Relaxed structures: P21/m Zn3Mo2O9(001) on I-42d CuGaSe2(101)

2 cells of Zn3Mo2O9(001) on 3 of CuGaSe2(101), with [010] along [11-1]; the film is strained by −0.9% and −4.3% in the plane and +3.1% along its normal. The learned potential PET-MAD placed the film on the substrate, for up to three pairs of terminations. DFT then relaxed up to 6 Å on each side of the interface, with the rest of the substrate held and the rest of the film rigid, and the same atoms of each slab alone.

The interface (Cu30Ga30Mo24O108Se60Zn36), relaxed in r2SCAN+rVV10:
288
Lattice="-2.7971 6.1885 0 -13.9858 -6.1885 0 0 0 61.44" pbc="T T F"
Se -15.368 -0.883 6.692
Se -9.774 -0.883 6.692
Se -4.179 -0.883 6.692
Se -12.672 -3.274 7.703
Se -9.874 2.914 7.703
Se -4.28 2.914 7.703
Ga -14.379 0.838 7.88
Ga -8.784 0.838 7.88
Ga -3.19 0.838 7.88
Ga -11.201 -1.532 8.477
Ga -5.606 -1.532 8.477
Ga -2.809 4.657 8.477
Se -12.502 0.423 9.256
Se -6.907 0.423 9.256
Se -1.313 0.423 9.256
Cu -13.873 -3.852 9.697
Cu -11.076 2.336 9.697
Cu -5.482 2.336 9.697
Se -15.382 -2.083 10.394
Se -9.787 -2.083 10.394
Se -6.99 4.105 10.394
Cu -14.018 -0.21 11.009
Cu -8.424 -0.21 11.009
Cu -2.829 -0.21 11.009
Se -12.592 -4.522 11.628
Se -9.795 1.666 11.628
Se -4.201 1.666 11.628
Ga -11.189 -2.662 12.269
Ga -8.392 3.527 12.269
Ga -2.797 3.527 12.269
Se -12.609 -0.798 12.893
Se -7.015 -0.798 12.893
Se -4.217 5.39 12.893
Ga -13.986 -5.124 13.516
Ga -11.189 1.065 13.516
Ga -5.594 1.065 13.516
Se -9.79 -3.251 14.159
Se -6.993 2.938 14.159
Se -1.399 2.938 14.159
Cu -13.986 -1.397 14.764
Cu -8.392 -1.397 14.764
Cu -5.594 4.791 14.764
Se -15.363 0.466 15.388
Se -9.768 0.466 15.388
Se -4.174 0.466 15.388
Cu -11.189 -3.859 16.011
Cu -8.392 2.329 16.011
Cu -2.797 2.329 16.011
Se -12.587 -2.006 16.616
Se -6.993 -2.006 16.616
Se -4.196 4.183 16.616
Ga -11.189 -0.133 17.259
Ga -5.594 -0.133 17.259
Ga -2.797 6.055 17.259
Se -12.609 1.73 17.883
Se -7.014 1.73 17.883
Se -1.42 1.73 17.883
Ga -13.986 -2.595 18.506
Ga -8.392 -2.595 18.506
Ga -5.594 3.593 18.506
Se -15.384 -0.722 19.15
Se -9.79 -0.722 19.15
Se -4.196 -0.722 19.15
Cu -13.986 1.131 19.754
Cu -8.392 1.131 19.754
Cu -2.797 1.131 19.754
Se -12.566 -3.194 20.378
Se -9.768 2.994 20.378
Se -4.174 2.994 20.378
Cu -11.189 -1.331 21.002
Cu -5.594 -1.331 21.002
Cu -2.797 4.858 21.002
Se -12.587 0.523 21.606
Se -6.993 0.523 21.606
Se -1.399 0.523 21.606
Ga -13.986 -3.793 22.249
Ga -11.189 2.396 22.249
Ga -5.594 2.396 22.249
Se -15.406 -1.93 22.873
Se -9.812 -1.93 22.873
Se -7.014 4.259 22.873
Ga -13.986 -0.066 23.497
Ga -8.392 -0.066 23.497
Ga -2.797 -0.066 23.497
Se -12.587 -4.382 24.14
Se -9.79 1.806 24.14
Se -4.196 1.806 24.14
Cu -11.189 -2.529 24.744
Cu -8.392 3.66 24.744
Cu -2.797 3.66 24.744
Se -12.566 -0.665 25.368
Se -6.971 -0.665 25.368
Se -4.174 5.523 25.368
Cu -13.975 -4.995 26.008
Cu -11.196 1.196 25.977
Cu -5.577 1.192 26.006
Se -9.803 -3.169 26.613
Se -1.405 3.035 26.619
Se -6.967 3.059 26.585
Ga -14.02 -1.266 27.217
Ga -8.395 -1.3 27.22
Ga -5.582 4.935 27.257
Se -9.767 0.617 27.801
Se -12.639 -5.588 27.915
Se -4.163 0.647 27.87
Ga -8.334 2.468 28.504
Ga -11.145 -3.765 28.566
Ga -2.679 2.468 28.624
Se -12.514 -1.795 29.037
Se -6.934 -1.804 29.073
Se -4.109 4.422 29.138
Cu -11.458 0.379 29.362
Cu -5.694 0.272 29.62
Cu -14.077 -5.835 29.822
Cu -5.686 3.09 30.048
Cu -8.229 -3.28 30.309
Cu -13.828 -3.04 30.527
Se -7.367 1.69 30.527
Se -12.907 1.671 30.639
Se -1.695 1.861 30.715
O -4.744 0.258 31.414
O -16.001 -0.451 31.47
O -9.908 2.802 31.94
O -12.53 -2.661 31.981
Mo -4.51 0.796 33.026
Mo -15.805 -0.36 33.179
O -4.397 2.589 33.209
O -7.375 3.697 33.152
Mo -8.921 2.847 33.352
Mo -11.786 -2.174 33.457
O -11.4 -0.412 33.511
O -14.217 0.292 33.517
Zn -12.544 1.228 33.515
O -10.23 -3.043 33.717
O -3.047 -0.068 33.651
Zn -5.59 4.08 33.661
O -14.248 -5.444 33.885
O -1.933 4.177 33.931
O -5.903 0.336 34.032
O -8.802 1.194 34.073
Zn -14.654 -3.538 34.233
Zn -7.584 -0.363 34.449
O -7.107 -2.347 34.471
O -12.98 -2.647 34.691
Zn -1.974 0.178 35.421
Zn -10.344 0.304 35.398
O -11.802 1.465 35.402
O -4.778 4.452 35.418
Zn -8.94 -2.845 35.53
Zn -3.251 3.381 35.489
O -8.978 -0.955 35.648
O -1.931 2.054 35.617
O -7.546 3.258 36.738
O -14.593 0.282 36.76
O -10.491 -3.199 37.094
O -11.733 -0.694 37.079
O -3.567 -0.168 37.061
Zn -12.799 1.014 37.073
O -4.625 2.409 37.122
Zn -5.798 4.068 37.099
O -0.65 0.404 37.238
O -2.191 4.12 37.226
O -7.587 -2.576 37.288
O -9.327 1.047 37.287
Zn -8.196 -0.64 37.428
Zn -1.149 2.373 37.401
O -6.416 0.183 37.512
O -13.353 -3.063 37.62
Mo -15.914 -0.382 37.705
Mo -8.921 2.712 37.705
Mo -11.801 -2.276 37.866
Mo -4.808 0.818 37.866
O -12.704 1.043 39.075
O -5.711 4.137 39.075
O -8.691 -0.91 39.256
O -1.698 2.184 39.256
O -15.58 -0.222 39.423
O -8.587 2.873 39.423
O -11.561 -2.172 39.603
O -4.568 0.922 39.603
Mo -12.466 1.149 40.812
Mo -5.473 4.243 40.812
Mo -8.356 -0.749 40.973
Mo -1.363 2.346 40.973
O -10.9 1.876 41.129
O -3.908 4.97 41.129
Zn -16.114 -0.461 41.319
Zn -9.121 2.633 41.319
O -13.871 -4.686 41.441
O -15.013 -2.163 41.429
O -6.878 -1.592 41.441
O -8.02 0.932 41.429
O -10.923 -4.094 41.619
Zn -11.458 -2.121 41.575
O -3.93 -1 41.619
O -12.6 -0.438 41.594
Zn -4.465 0.973 41.575
O -5.607 2.656 41.594
O -9.689 -1.377 41.935
O -2.696 1.718 41.935
O -15.33 -0.125 43.104
O -8.337 2.97 43.104
Zn -12.497 -4.44 43.163
O -12.463 -2.566 43.22
Zn -13.898 -1.349 43.159
Zn -5.505 -1.345 43.163
O -5.47 0.529 43.22
Zn -6.905 1.745 43.159
O -11.109 1.771 44.39
O -4.116 4.865 44.39
O -14.076 -4.787 44.705
O -15.191 -2.251 44.727
O -7.083 -1.693 44.705
Zn -16.338 -0.568 44.749
O -8.198 0.843 44.727
Zn -9.345 2.526 44.749
O -11.126 -4.187 44.883
O -4.133 -1.093 44.883
O -12.783 -0.528 44.895
O -5.79 2.566 44.895
Zn -11.68 -2.226 45.006
Zn -4.688 0.869 45.006
O -9.903 -1.465 45.197
O -2.91 1.629 45.197
Mo -12.447 1.152 45.35
Mo -5.455 4.246 45.35
Mo -8.335 -0.742 45.511
Mo -1.342 2.352 45.511
O -16.231 -0.517 46.721
O -9.238 2.577 46.721
O -12.217 -2.47 46.901
O -5.224 0.624 46.901
O -12.114 1.312 47.068
O -5.121 4.406 47.068
O -15.088 -3.732 47.248
O -8.095 -0.638 47.248
Mo -15.993 -0.412 48.458
Mo -9 2.682 48.458
Mo -11.883 -2.309 48.618
Mo -4.89 0.785 48.618
O -14.427 0.315 48.774
O -7.434 3.41 48.774
Zn -12.627 1.086 48.911
Zn -5.635 4.18 48.911
O -10.406 -3.159 49.087
O -11.551 -0.634 49.063
O -3.413 -0.064 49.087
O -4.558 2.46 49.063
Zn -15.003 -3.697 49.212
O -7.476 -2.558 49.236
Zn -8.01 -0.603 49.212
O -0.483 0.536 49.236
O -9.117 1.099 49.24
O -2.124 4.193 49.24
O -13.237 -2.909 49.577
O -6.244 0.186 49.577
O -11.857 1.411 50.688
O -4.864 4.506 50.688
Zn -9.12 -2.913 50.941
O -9.005 -1.032 50.874
Zn -10.474 0.153 50.911
Zn -2.127 0.181 50.941
O -2.012 2.063 50.874
Zn -3.481 3.247 50.911
O -14.946 0.047 51.873
Zn -13.217 0.793 51.932
O -7.953 3.141 51.873
Zn -6.224 3.887 51.932
O -10.78 -3.454 52.277
O -12 -0.754 52.267
O -3.787 -0.36 52.277
O -5.007 2.34 52.267
Zn -8.129 -0.643 52.578
Zn -1.136 2.451 52.578
O -7.898 -2.629 52.768
O -0.905 0.465 52.768
O -9.466 0.835 52.776
O -2.473 3.929 52.776
Mo -16.17 -0.489 53.054
Mo -9.177 2.606 53.054
Mo -11.908 -2.333 53.155
Mo -4.915 0.762 53.155
O -13.528 -3.055 53.308
O -6.535 0.039 53.308
O -15.575 -0.223 54.608
O -8.583 2.871 54.608
O -11.263 -2.04 54.684
O -4.27 1.054 54.684
